Relaxed structures from a DFT study of Y in place of Hf paired with a vacancy of O at the 180° domain wall on (010) in polar orthorhombic (Pca21) HfO2

They can include metastable forms and reference structures, such as a clean host or a free molecule. Learned potentials proposed many of the starting structures, and made any amorphous part.

The defect with the wall at one place (Hf71O143Y, charge +1), relaxed in r2SCAN+rVV10:
215
Lattice="5.0433 5.2312 0 -5.0433 5.2312 0 -0.0006 0.0002 45.3435" pbc="T T T"
O -1.266 1.534 0.001
O -1.273 4.064 0.009
O 3.771 4.064 0.009
O -3.791 6.289 0.007
O 1.253 6.289 0.008
O -1.266 6.765 0.001
Hf 0.067 2.519 1.216
Hf -2.448 5.316 1.218
Hf 2.595 5.316 1.218
Hf 0.067 7.75 1.216
O 1.798 1.891 2.233
O -0.726 5.955 2.237
O 4.318 5.955 2.237
O 1.798 7.122 2.233
O -0.794 3.373 2.83
O -3.317 4.472 2.831
O 1.727 4.472 2.831
O -0.794 8.604 2.83
Hf -2.524 2.767 3.877
Hf 2.519 2.767 3.877
Hf -0.002 5.079 3.879
Hf -0.002 10.31 3.879
O -1.25 1.413 4.866
O -3.772 6.436 4.866
O 1.272 6.436 4.866
O -1.25 6.644 4.866
O 1.278 3.829 5.243
O -1.244 4.021 5.243
O 3.799 4.021 5.243
O 1.278 9.06 5.243
Hf 0.015 2.455 6.215
Hf -2.506 5.397 6.214
Hf 2.537 5.397 6.214
Hf 0.015 7.686 6.215
O 1.832 1.921 7.213
O -0.691 5.933 7.213
O 4.353 5.933 7.213
O 1.832 7.153 7.213
O -0.677 3.315 7.918
O -3.199 4.542 7.918
O 1.844 4.542 7.918
O -0.677 8.546 7.918
Hf -2.494 2.785 8.887
Hf 2.55 2.785 8.887
Hf 0.029 5.074 8.888
Hf 0.028 10.305 8.888
O -1.237 1.412 9.89
O -3.759 6.45 9.889
O 1.284 6.449 9.89
O -1.237 6.644 9.89
O 1.299 3.822 10.263
O -1.223 4.04 10.263
O 3.82 4.04 10.263
O 1.299 9.053 10.262
Hf 0.017 2.473 11.227
Hf -2.504 5.393 11.224
Hf 2.539 5.392 11.224
Hf 0.017 7.704 11.228
O 1.724 1.846 12.317
O -0.799 6.019 12.316
O 4.244 6.019 12.316
O 1.724 7.077 12.317
O -0.682 3.358 12.888
O -3.206 4.505 12.883
O 1.837 4.505 12.884
O -0.683 8.589 12.889
Hf -2.4 2.72 13.882
Hf -4.915 5.158 13.879
Hf 0.128 5.158 13.878
Hf -2.402 7.951 13.883
O 1.33 3.705 15.127
O -1.194 4.188 15.117
O 3.847 4.187 15.118
O -3.78 6.402 15.136
O 1.263 6.402 15.137
O 1.33 8.937 15.124
O -1.261 1.489 15.153
O -1.261 6.722 15.155
Hf -0.033 2.732 16.308
Hf -2.546 5.169 16.306
Hf 2.495 5.17 16.304
Hf -0.029 7.964 16.305
O -1.758 3.371 17.352
O -4.278 4.539 17.353
O 0.768 4.536 17.358
O -1.746 8.612 17.362
O 0.802 1.901 17.962
O -1.718 6.009 17.963
O 3.322 6.008 17.965
O 0.804 7.136 17.959
Hf 0.021 0.178 18.967
Hf 0.031 5.417 18.97
Hf -2.492 7.728 18.967
Hf 2.549 7.727 18.973
O 1.298 3.852 19.993
O -1.229 4.058 19.979
O 3.802 4.061 20.011
O 1.288 9.087 19.989
O -1.264 1.439 20.378
O -3.785 6.474 20.357
O 1.263 6.469 20.361
O -1.266 6.681 20.376
Hf 0.028 2.804 21.297
Hf -2.512 5.114 21.297
Hf 2.536 5.108 21.322
Hf 0.016 8.053 21.323
O -1.769 3.369 22.311
O 0.722 4.549 22.327
O -4.32 4.58 22.333
O -1.758 8.614 22.426
O 0.691 1.939 23.047
O -1.83 5.965 23.034
O 0.729 7.175 23.005
O 3.218 5.934 23.071
Hf -0.037 5.425 23.947
Hf 2.565 7.751 23.942
Hf -0.009 0.198 24.013
Hf -2.551 7.706 24.032
O 1.279 9.1 24.899
O 1.259 3.891 24.989
O -1.264 4.086 25.017
O 3.766 4.033 25.323
O 1.251 6.524 25.306
O -1.277 1.488 25.371
O -3.796 6.466 25.383
O -1.266 6.714 25.411
Hf 2.427 5.26 26.292
Hf 0.16 8.009 26.264
Hf 0.006 2.824 26.385
Hf -2.522 5.108 26.388
O -4.286 4.469 27.261
O -1.782 3.36 27.402
O 0.78 4.547 27.367
O 0.82 1.978 28.01
O 3.124 5.88 28.017
O -1.792 6.11 28.028
O 0.677 7.16 28.025
Y -0.023 0.108 29.077
Hf -0.031 5.376 29.087
Hf 2.492 7.658 29.098
Hf -2.64 7.562 29.32
O 3.662 3.853 29.998
O -1.325 3.993 30.029
O 1.156 3.817 30.067
O 1.251 8.96 30.132
O 1.212 6.397 30.398
O -1.279 6.5 30.511
O 3.7 6.614 30.479
O -3.782 6.496 30.574
Hf 2.465 5.027 31.441
Hf -0.084 2.769 31.481
Hf -2.566 4.986 31.488
Hf -0.051 7.962 31.456
O -1.883 3.276 32.44
O 0.633 4.531 32.411
O -1.899 8.491 32.39
O 0.6 9.753 32.396
O 3.155 5.886 33.131
O 0.657 7.117 33.126
O 0.618 1.911 33.162
O -1.892 5.886 33.159
Hf -0.047 0.139 34.136
Hf -0.046 5.369 34.146
Hf -2.571 7.649 34.137
Hf 2.479 7.633 34.159
O 1.21 3.816 35.08
O -1.31 3.972 35.082
O 3.729 3.973 35.071
O 1.209 9.042 35.069
O -1.298 1.35 35.49
O -3.819 6.431 35.487
O 1.223 6.43 35.486
O -1.296 6.593 35.486
Hf -0.04 2.756 36.467
Hf -2.563 5.035 36.465
Hf 2.481 5.028 36.469
Hf -0.042 7.99 36.465
O -1.872 3.274 37.426
O 0.651 4.514 37.429
O -1.87 8.507 37.427
O 0.649 9.749 37.424
O 0.658 1.898 38.148
O -1.865 5.896 38.146
O 3.178 5.895 38.148
O 0.657 7.129 38.145
Hf -0.036 0.139 39.142
Hf -0.036 5.371 39.142
Hf -2.558 7.655 39.144
Hf 2.485 7.656 39.142
O 1.222 3.805 40.106
O -1.3 3.992 40.105
O 3.743 3.992 40.106
O 1.222 9.037 40.105
O -1.29 1.385 40.487
O -3.812 6.413 40.487
O 1.231 6.413 40.486
O -1.29 6.616 40.487
Hf -0.018 2.745 41.476
Hf -2.539 5.056 41.479
Hf 2.504 5.056 41.479
Hf -0.018 7.977 41.476
O -1.753 3.347 42.516
O -4.276 4.455 42.516
O 0.768 4.455 42.517
O -1.752 8.578 42.517
O 0.706 1.87 43.116
O -1.818 5.931 43.119
O 3.225 5.931 43.12
O 0.706 7.101 43.116
Hf -0.085 5.305 44.141
Hf 4.959 5.305 44.141
Hf -2.612 7.739 44.138
Hf 2.431 7.738 44.138
O 1.246 3.759 45.338
O 1.246 8.99 45.338

The defect with the wall at one place (Hf71O143Y, charge +1), relaxed in r2SCAN+rVV10:
215
Lattice="5.0433 5.2312 0 -5.0433 5.2312 0 -0.0006 0.0002 45.3435" pbc="T T T"
O 1.248 3.753 0.018
O -1.276 4.064 0
O 3.767 4.064 0
O 1.248 8.984 0.016
Hf 0.029 2.504 1.179
Hf -2.497 5.302 1.176
Hf 2.546 5.302 1.176
Hf 0.03 7.736 1.177
O 1.759 1.87 2.221
O -0.761 5.928 2.22
O 4.285 5.926 2.217
O 1.758 7.1 2.221
O -0.8 3.335 2.831
O -3.321 4.462 2.83
O 1.725 4.465 2.834
O -0.801 8.568 2.83
Hf -2.549 2.742 3.844
Hf 2.499 2.744 3.841
Hf -0.025 5.057 3.843
Hf -0.027 10.281 3.84
O -1.283 1.374 4.848
O -3.802 6.414 4.851
O 1.238 6.416 4.859
O -1.28 6.619 4.854
O 1.266 3.801 5.239
O -1.257 3.987 5.234
O 3.788 3.987 5.245
O 1.262 9.033 5.234
Hf -0.002 2.41 6.162
Hf -2.526 5.369 6.174
Hf 2.516 5.365 6.183
Hf -0.008 7.659 6.192
O 1.818 1.894 7.205
O -0.685 5.89 7.176
O 4.359 5.886 7.186
O 1.826 7.127 7.188
O -0.681 3.269 7.898
O -3.208 4.534 7.899
O 1.854 4.514 7.924
O -0.684 8.5 7.959
Hf -2.49 2.77 8.83
Hf -0.007 4.991 8.838
Hf 2.512 2.744 8.876
Hf 0 10.267 8.875
O -1.285 1.336 9.807
O 1.249 6.422 9.819
O -1.265 6.532 9.804
O -3.791 6.424 9.902
O 1.295 9.03 10.209
O 1.27 3.795 10.259
O -1.244 3.983 10.285
O -1.227 9.126 10.396
Hf 0.087 7.555 11.021
Hf -0.032 2.415 11.225
Hf -2.538 5.383 11.234
Hf 2.511 5.358 11.235
O 4.246 5.918 12.135
O 1.731 7.083 12.24
O 1.724 1.842 12.33
O -0.776 6.116 12.277
O -3.274 4.405 12.832
O -0.689 3.339 12.933
O 1.886 4.465 12.951
Hf -2.546 2.798 13.947
Hf -0.032 5.103 13.942
Y 0.015 10.444 13.968
Hf 2.326 2.739 14.082
O -1.269 6.674 14.849
O 1.244 6.447 14.899
O -1.318 1.514 15.011
O -3.781 6.528 15.057
O 3.697 3.941 15.184
O 1.165 3.881 15.346
O -1.301 4.093 15.267
O 1.266 9.049 15.33
Hf 2.497 5.42 16.309
Hf -0.029 7.704 16.289
Hf -0.065 2.497 16.375
Hf -2.539 5.401 16.364
O 1.772 1.944 17.325
O -0.732 5.944 17.259
O 4.313 5.919 17.267
O 1.777 7.152 17.285
O -0.801 3.358 18
O -3.284 4.545 18.001
O 1.755 4.553 17.979
O -0.766 8.574 17.954
Hf -2.598 2.794 19.015
Hf 2.469 2.811 19.007
Hf -0.055 5.095 19.009
Hf -0.059 10.314 19.008
O -1.307 1.415 19.933
O -1.302 6.647 19.934
O -3.831 6.47 19.951
O 1.214 6.471 19.951
O 1.194 3.866 20.34
O -1.327 4.026 20.349
O 3.723 4.029 20.342
O 1.191 9.089 20.347
Hf -0.055 2.468 21.332
Hf -2.578 5.421 21.335
Hf 2.469 5.421 21.339
Hf -0.058 7.696 21.341
O 1.776 1.952 22.292
O -0.749 5.94 22.293
O 4.295 5.941 22.292
O 1.774 7.18 22.294
O -0.753 3.33 23.01
O -3.278 4.557 23.008
O 1.766 4.557 23.009
O -0.757 8.564 23.009
Hf -2.575 2.8 24.011
Hf 2.466 2.799 24.012
Hf -0.055 5.087 24.011
Hf -0.055 10.32 24.011
O -1.307 1.422 24.971
O -3.829 6.463 24.971
O 1.215 6.463 24.971
O -1.307 6.654 24.971
O 1.2 3.842 25.351
O -1.321 4.044 25.352
O 3.723 4.044 25.351
O 1.201 9.073 25.35
Hf -0.066 2.481 26.348
Hf -2.588 5.402 26.349
Hf 2.455 5.403 26.349
Hf -0.066 7.712 26.347
O 1.673 1.882 27.381
O -0.847 6.001 27.381
O 4.196 6.001 27.382
O 1.674 7.114 27.381
O -0.786 3.358 27.983
O -3.306 4.526 27.984
O 1.737 4.526 27.984
O -0.786 8.589 27.982
Hf -2.51 2.72 29.01
Hf 2.533 2.72 29.01
Hf 0.008 5.157 29.011
Hf 0.008 10.388 29.011
O -1.313 1.473 30.204
O 1.19 3.698 30.212
O -1.33 4.173 30.216
O 3.713 4.173 30.216
O -3.836 6.398 30.211
O 1.208 6.398 30.211
O -1.313 6.704 30.203
O 1.19 8.929 30.212
Hf -0.138 2.713 31.432
Hf -2.663 5.151 31.433
Hf 2.38 5.151 31.433
Hf -0.138 7.945 31.432
O -1.863 3.347 32.444
O 3.18 3.347 32.444
O 0.659 4.51 32.446
O 0.659 9.741 32.446
O 0.742 1.86 33.036
O -1.779 5.998 33.036
O 3.264 5.998 33.036
O 0.742 7.091 33.036
Hf -0.051 0.158 34.094
Hf -0.051 5.389 34.094
Hf -2.572 7.699 34.092
Hf 2.471 7.699 34.092
O 1.198 3.824 35.075
O -1.323 4.031 35.075
O 3.72 4.031 35.075
O 1.198 9.055 35.075
O -1.325 1.408 35.452
O -3.847 6.447 35.452
O 1.197 6.447 35.452
O -1.325 6.639 35.452
Hf -0.061 2.781 36.431
Hf -2.583 5.071 36.43
Hf 2.46 5.071 36.43
Hf -0.061 8.012 36.431
O -1.876 3.315 37.422
O 3.167 3.315 37.422
O 0.646 4.535 37.422
O 0.646 9.767 37.422
O 0.642 1.923 38.127
O -1.879 5.926 38.127
O 3.165 5.926 38.127
O 0.642 7.154 38.127
Hf -0.06 0.165 39.103
Hf -0.06 5.396 39.103
Hf -2.581 7.683 39.102
Hf 2.462 7.683 39.102
O 1.207 3.827 40.098
O -1.314 4.018 40.098
O 3.729 4.018 40.098
O 1.207 9.058 40.098
O -1.325 1.414 40.473
O -3.846 6.431 40.473
O 1.197 6.431 40.473
O -1.325 6.645 40.473
Hf -0.042 2.765 41.442
Hf -2.564 5.077 41.439
Hf 2.479 5.077 41.439
Hf -0.042 7.996 41.442
O -1.756 3.385 42.519
O -4.277 4.458 42.519
O 0.767 4.457 42.519
O -1.757 8.616 42.52
O 0.666 1.886 43.102
O -1.854 5.958 43.097
O 3.19 5.958 43.097
O 0.666 7.116 43.101
Hf 2.391 2.517 44.1
Hf -0.137 5.314 44.096
Hf 4.907 5.315 44.096
Hf 2.392 7.748 44.099
O -1.331 1.533 45.336
O -3.849 6.284 45.329
O 1.194 6.284 45.329
O -1.33 6.764 45.336

The defect with the wall at one place (Hf71O143Y, charge +1), relaxed in r2SCAN+rVV10:
215
Lattice="5.0433 5.2312 0 -5.0433 5.2312 0 -0.0006 0.0002 45.3435" pbc="T T T"
O 1.262 3.763 -0.003
O -1.258 4.07 0.01
O 3.785 4.07 0.01
O -3.804 6.294 -0.002
O 1.239 6.294 -0.001
O 1.262 8.994 -0.004
Hf 0.062 2.523 1.196
Hf -2.455 5.319 1.198
Hf 2.588 5.319 1.198
Hf 0.062 7.755 1.196
O 1.793 1.895 2.225
O -0.73 5.958 2.228
O 4.313 5.958 2.228
O 1.793 7.126 2.225
O -0.784 3.37 2.828
O -3.307 4.482 2.828
O 1.737 4.482 2.829
O -0.784 8.601 2.828
Hf -2.523 2.77 3.858
Hf 2.521 2.77 3.858
Hf 0 5.083 3.861
Hf -0.001 10.314 3.861
O -1.253 1.415 4.86
O -3.775 6.441 4.86
O 1.268 6.441 4.861
O -1.253 6.646 4.861
O 1.284 3.831 5.238
O -1.238 4.026 5.238
O 3.805 4.025 5.238
O 1.284 9.062 5.237
Hf 0.015 2.459 6.197
Hf -2.506 5.4 6.196
Hf 2.537 5.399 6.197
Hf 0.015 7.69 6.198
O 1.829 1.922 7.208
O -0.694 5.94 7.21
O 4.351 5.939 7.208
O 1.829 7.153 7.209
O -0.673 3.317 7.911
O -3.196 4.546 7.91
O 1.85 4.547 7.912
O -0.672 8.547 7.912
Hf -2.489 2.789 8.868
Hf 2.555 2.786 8.869
Hf 0.033 5.076 8.87
Hf 0.033 10.306 8.869
O -1.238 1.415 9.884
O -3.759 6.45 9.883
O 1.281 6.454 9.886
O -1.237 6.648 9.891
O 1.307 3.821 10.253
O -1.214 4.048 10.257
O 3.831 4.044 10.261
O 1.307 9.052 10.257
Hf 0.021 2.475 11.211
Hf -2.504 5.395 11.209
Hf 2.543 5.397 11.202
Hf 0.02 7.709 11.215
O 1.715 1.839 12.316
O -0.821 6.04 12.332
O 4.232 6.028 12.318
O 1.712 7.064 12.32
O -0.679 3.361 12.873
O -3.211 4.5 12.871
O 1.847 4.489 12.862
O -0.671 8.594 12.895
Hf 0.157 5.155 13.841
Hf -2.4 2.73 13.868
Hf -4.914 5.156 13.86
Hf -2.387 7.951 13.865
O 1.363 3.711 15.124
O -1.174 4.215 15.094
O 3.849 4.215 15.138
O -3.796 6.412 15.115
O 1.254 6.405 15.105
O 1.346 8.947 15.129
O -1.28 1.521 15.17
O -1.29 6.769 15.206
Hf -0.004 2.739 16.282
Hf -2.535 5.204 16.273
Hf 2.489 5.213 16.296
Hf -0.031 8.008 16.322
O -1.685 3.442 17.346
O 0.793 4.524 17.347
O -4.24 4.569 17.356
O -1.658 8.698 17.505
O -1.721 6.057 17.938
O 0.859 7.111 17.886
O 0.802 1.892 17.954
O 3.334 6.036 17.957
Hf -2.461 2.555 18.906
Hf -0.024 5.408 18.908
Hf -0.002 0.175 18.975
Hf -2.537 7.737 19.007
O 1.275 9.079 19.891
O 1.261 3.878 19.987
O -1.262 4.125 20.013
O -1.285 1.515 20.328
O 3.774 4.071 20.336
O -3.804 6.45 20.341
O 1.237 6.517 20.256
O -1.274 6.742 20.379
Hf 0.158 8.007 21.246
Hf 2.421 5.283 21.279
Hf 0.007 2.822 21.367
Hf -2.525 5.126 21.375
O -4.264 4.456 22.26
O -1.757 3.379 22.396
O 0.805 4.536 22.364
O 0.843 1.967 22.979
O 3.153 5.902 22.99
O -1.764 6.129 23.001
O 0.712 7.145 22.991
Y -0.015 0.11 24.059
Hf -0.022 5.376 24.067
Hf 2.503 7.664 24.075
Hf -2.633 7.566 24.3
O 3.666 3.857 24.978
O -1.319 3.999 25.017
O 1.16 3.816 25.053
O 1.256 8.959 25.116
O 1.218 6.397 25.378
O -1.338 1.387 25.462
O -1.274 6.505 25.491
O -3.776 6.498 25.554
Hf 2.47 5.03 26.422
Hf -0.046 7.963 26.437
Hf -0.079 2.771 26.463
Hf -2.561 4.989 26.47
O -1.878 3.279 27.425
O 0.638 4.534 27.395
O -1.894 8.494 27.372
O 0.604 9.756 27.378
O 0.624 1.913 28.145
O -1.886 5.889 28.142
O 3.161 5.888 28.114
O 0.663 7.12 28.108
Hf -0.042 0.142 29.118
Hf -0.041 5.371 29.128
Hf 2.484 7.635 29.141
Hf -2.566 7.651 29.118
O 1.214 3.819 30.061
O -1.305 3.973 30.064
O 3.734 3.974 30.052
O 1.214 9.045 30.051
O -1.294 1.35 30.475
O -3.815 6.434 30.471
O 1.226 6.433 30.47
O -1.293 6.593 30.47
Hf -0.037 2.759 31.447
Hf -2.56 5.035 31.446
Hf 2.484 5.028 31.45
Hf -0.04 7.994 31.446
O -1.878 3.27 32.403
O 0.646 4.521 32.406
O -1.875 8.503 32.404
O 0.644 9.755 32.401
O 0.656 1.903 33.136
O -1.866 5.893 33.133
O 3.177 5.892 33.136
O 0.656 7.134 33.133
Hf -0.028 0.146 34.124
Hf -0.028 5.378 34.125
Hf -2.55 7.651 34.126
Hf 2.493 7.651 34.124
O 1.23 3.82 35.07
O -1.292 3.98 35.069
O 3.751 3.979 35.069
O 1.23 9.051 35.068
O -1.284 1.364 35.48
O -3.806 6.436 35.48
O 1.236 6.436 35.479
O -1.284 6.595 35.479
Hf -0.025 2.763 36.447
Hf -2.546 5.038 36.448
Hf 2.497 5.039 36.448
Hf -0.025 7.995 36.447
O -1.853 3.284 37.42
O 0.668 4.52 37.42
O -1.853 8.515 37.42
O 0.668 9.751 37.42
O 0.667 1.906 38.14
O -1.855 5.9 38.14
O 3.188 5.9 38.14
O 0.667 7.137 38.14
Hf -0.027 0.146 39.122
Hf -0.027 5.377 39.122
Hf -2.549 7.662 39.123
Hf 2.494 7.662 39.123
O 1.235 3.812 40.099
O -1.287 3.998 40.1
O 3.756 3.998 40.1
O 1.235 9.043 40.099
O -1.286 1.393 40.48
O -3.808 6.417 40.479
O 1.235 6.418 40.479
O -1.286 6.624 40.48
Hf -0.011 2.752 41.457
Hf -2.532 5.062 41.459
Hf 2.511 5.062 41.459
Hf -0.011 7.983 41.457
O -1.736 3.361 42.515
O -4.259 4.453 42.516
O 0.784 4.453 42.516
O -1.736 8.592 42.516
O 0.704 1.874 43.106
O -1.819 5.939 43.109
O 3.224 5.939 43.11
O 0.704 7.105 43.106
Hf -0.09 5.31 44.12
Hf 4.953 5.31 44.12
Hf -2.617 7.744 44.117
Hf 2.426 7.744 44.117
O -1.28 1.539 45.336
O -1.28 6.771 45.336

The defect with the wall at one place (Hf71O143Y, charge +1), relaxed in r2SCAN+rVV10:
215
Lattice="5.0433 5.2312 0 -5.0433 5.2312 0 -0.0006 0.0002 45.3435" pbc="T T T"
O -1.311 1.549 0
O 1.216 3.771 -0.001
O -1.304 4.083 0.011
O 3.739 4.083 0.011
O -3.835 6.305 0.005
O 1.209 6.305 0.005
O -1.311 6.78 0
O 1.216 9.002 -0.001
Hf 0.021 2.535 1.212
Hf -2.495 5.329 1.214
Hf 2.548 5.329 1.215
Hf 0.021 7.766 1.213
O 1.747 1.904 2.237
O -0.776 5.971 2.24
O 4.267 5.971 2.24
O 1.747 7.135 2.237
O -0.845 3.384 2.836
O -3.368 4.49 2.837
O 1.675 4.49 2.837
O -0.845 8.615 2.836
Hf -2.583 2.783 3.879
Hf 2.46 2.782 3.879
Hf -0.061 5.092 3.881
Hf -0.061 10.323 3.881
O -1.315 1.426 4.877
O -3.837 6.452 4.876
O 1.206 6.453 4.876
O -1.315 6.657 4.877
O 1.216 3.843 5.253
O -1.306 4.036 5.253
O 3.737 4.036 5.253
O 1.216 9.074 5.253
Hf -0.053 2.47 6.223
Hf -2.575 5.411 6.223
Hf 2.469 5.412 6.222
Hf -0.053 7.701 6.223
O 1.766 1.939 7.222
O -0.757 5.944 7.223
O 4.287 5.944 7.222
O 1.766 7.17 7.223
O -0.755 3.323 7.938
O -3.277 4.562 7.939
O 1.766 4.562 7.938
O -0.754 8.554 7.939
Hf -2.585 2.806 8.902
Hf 2.458 2.806 8.902
Hf -0.063 5.081 8.903
Hf -0.063 10.312 8.903
O 1.188 1.248 9.89
O -1.333 1.411 9.89
O 1.188 6.479 9.892
O -1.334 6.641 9.891
O 1.204 3.86 10.294
O -1.318 4.03 10.294
O 3.725 4.029 10.295
O 1.205 9.092 10.296
Hf -0.07 2.47 11.233
Hf -2.591 5.423 11.233
Hf 2.453 5.421 11.234
Hf -0.07 7.702 11.236
O 1.752 1.944 12.244
O -0.77 5.952 12.247
O 4.276 5.95 12.244
O 1.755 7.175 12.246
O -0.757 3.328 12.963
O -3.274 4.576 12.969
O 1.769 4.57 12.963
O -0.747 8.553 12.968
Hf -2.585 2.817 13.911
Hf 2.459 2.805 13.917
Hf -0.064 5.082 13.915
Hf -0.062 10.324 13.917
O 1.18 1.248 14.928
O -1.338 1.431 14.909
O 1.183 6.481 14.923
O -1.34 6.642 14.932
O 1.205 3.85 15.302
O -1.312 4.048 15.328
O 3.728 4.041 15.306
O 1.211 9.087 15.327
Hf 2.451 5.42 16.238
Hf -0.067 7.702 16.24
Hf -0.086 2.489 16.26
Hf -2.601 5.413 16.272
O 1.684 1.915 17.295
O -0.832 6.006 17.346
O 4.234 5.982 17.266
O 1.699 7.146 17.328
O 1.735 4.559 17.923
O -0.749 8.602 17.934
O -0.791 3.353 18.006
O -3.256 4.574 18.012
Hf 2.55 2.784 18.865
Hf -0.027 5.077 18.948
Hf -0.059 10.357 18.917
Hf -2.576 2.765 18.962
O -1.305 1.436 19.97
O 1.252 3.719 20.147
O -3.86 6.423 20.059
O 1.198 6.381 20.125
O -1.319 6.694 20.071
O 3.698 4.153 20.23
O 1.142 8.973 20.273
O -1.28 4.075 20.459
Hf 0.01 2.496 21.252
Hf 2.366 5.25 21.402
Hf -2.643 5.344 21.361
Hf -0.136 7.769 21.369
O 0.826 4.22 22.469
O 1.266 1.577 22.609
O 3.653 6.627 22.569
O -1.373 8.9 22.634
O -1.323 6.21 22.695
O 1.117 6.77 22.739
O -3.313 4.084 22.759
Y -5.023 5.251 23.928
Hf 0.058 5.318 24.019
Hf -2.459 7.711 24.056
Hf 2.425 7.718 24.07
O -1.329 4.026 24.854
O 1.221 3.743 25.003
O 3.699 3.988 25.143
O 1.207 8.91 25.199
O -1.292 1.395 25.327
O 1.279 6.388 25.285
O -3.72 6.456 25.339
O -1.225 6.601 25.295
Hf -0.018 2.704 26.377
Hf -2.568 5.03 26.391
Hf 2.493 5.062 26.427
Hf -0.097 7.979 26.481
O -1.811 3.295 27.336
O 0.657 4.523 27.323
O 3.189 3.315 27.441
O -4.349 4.527 27.414
O -1.792 5.943 28.021
O 0.707 1.89 28.06
O 3.246 5.933 28.066
O 0.748 7.097 28.058
Hf -0.015 0.147 29.108
Hf -0.008 5.366 29.072
Hf -2.545 7.651 29.116
Hf 2.525 7.673 29.078
O 1.227 3.816 30.027
O -1.292 3.998 30.023
O 3.754 3.998 30.05
O 1.235 9.038 30.04
O -1.275 1.385 30.436
O -3.796 6.434 30.442
O 1.253 6.435 30.421
O -1.267 6.593 30.423
Hf -0.024 2.772 31.432
Hf -2.542 5.036 31.431
Hf 2.496 5.05 31.429
Hf -0.021 7.994 31.424
O -1.852 3.284 32.386
O 0.663 4.532 32.382
O -1.861 8.51 32.383
O 0.668 9.757 32.387
O 0.674 1.906 33.108
O -1.845 5.909 33.106
O 3.198 5.908 33.107
O 0.68 7.135 33.105
Hf -0.02 0.152 34.109
Hf -0.021 5.385 34.11
Hf -2.542 7.664 34.109
Hf 2.501 7.662 34.112
O 1.23 3.826 35.054
O -1.292 3.993 35.055
O 3.751 3.993 35.055
O 1.23 9.055 35.056
O -1.28 1.374 35.461
O -3.802 6.443 35.46
O 1.242 6.444 35.46
O -1.279 6.606 35.459
Hf -0.026 2.773 36.44
Hf -2.548 5.048 36.441
Hf 2.496 5.048 36.441
Hf -0.027 8.004 36.441
O -1.855 3.293 37.412
O 0.665 4.53 37.411
O -1.856 8.524 37.411
O 0.665 9.761 37.412
O 0.663 1.911 38.127
O -1.859 5.914 38.127
O 3.183 5.914 38.128
O 0.663 7.142 38.128
Hf -0.04 0.154 39.12
Hf -0.04 5.385 39.12
Hf -2.562 7.673 39.121
Hf 2.481 7.674 39.121
O 1.215 3.819 40.096
O -1.307 4.011 40.097
O 3.736 4.011 40.097
O 1.215 9.05 40.096
O -1.302 1.403 40.473
O -3.824 6.428 40.473
O 1.22 6.428 40.473
O -1.302 6.634 40.473
Hf -0.033 2.762 41.462
Hf -2.554 5.072 41.464
Hf 2.489 5.072 41.464
Hf -0.033 7.993 41.462
O -1.764 3.367 42.515
O -4.287 4.467 42.516
O 0.756 4.467 42.516
O -1.764 8.599 42.515
O 0.679 1.882 43.108
O -1.844 5.951 43.111
O 3.199 5.951 43.111
O 0.679 7.114 43.108
Hf 2.397 2.525 44.127
Hf -0.119 5.319 44.13
Hf 4.924 5.319 44.13
Hf 2.397 7.757 44.127
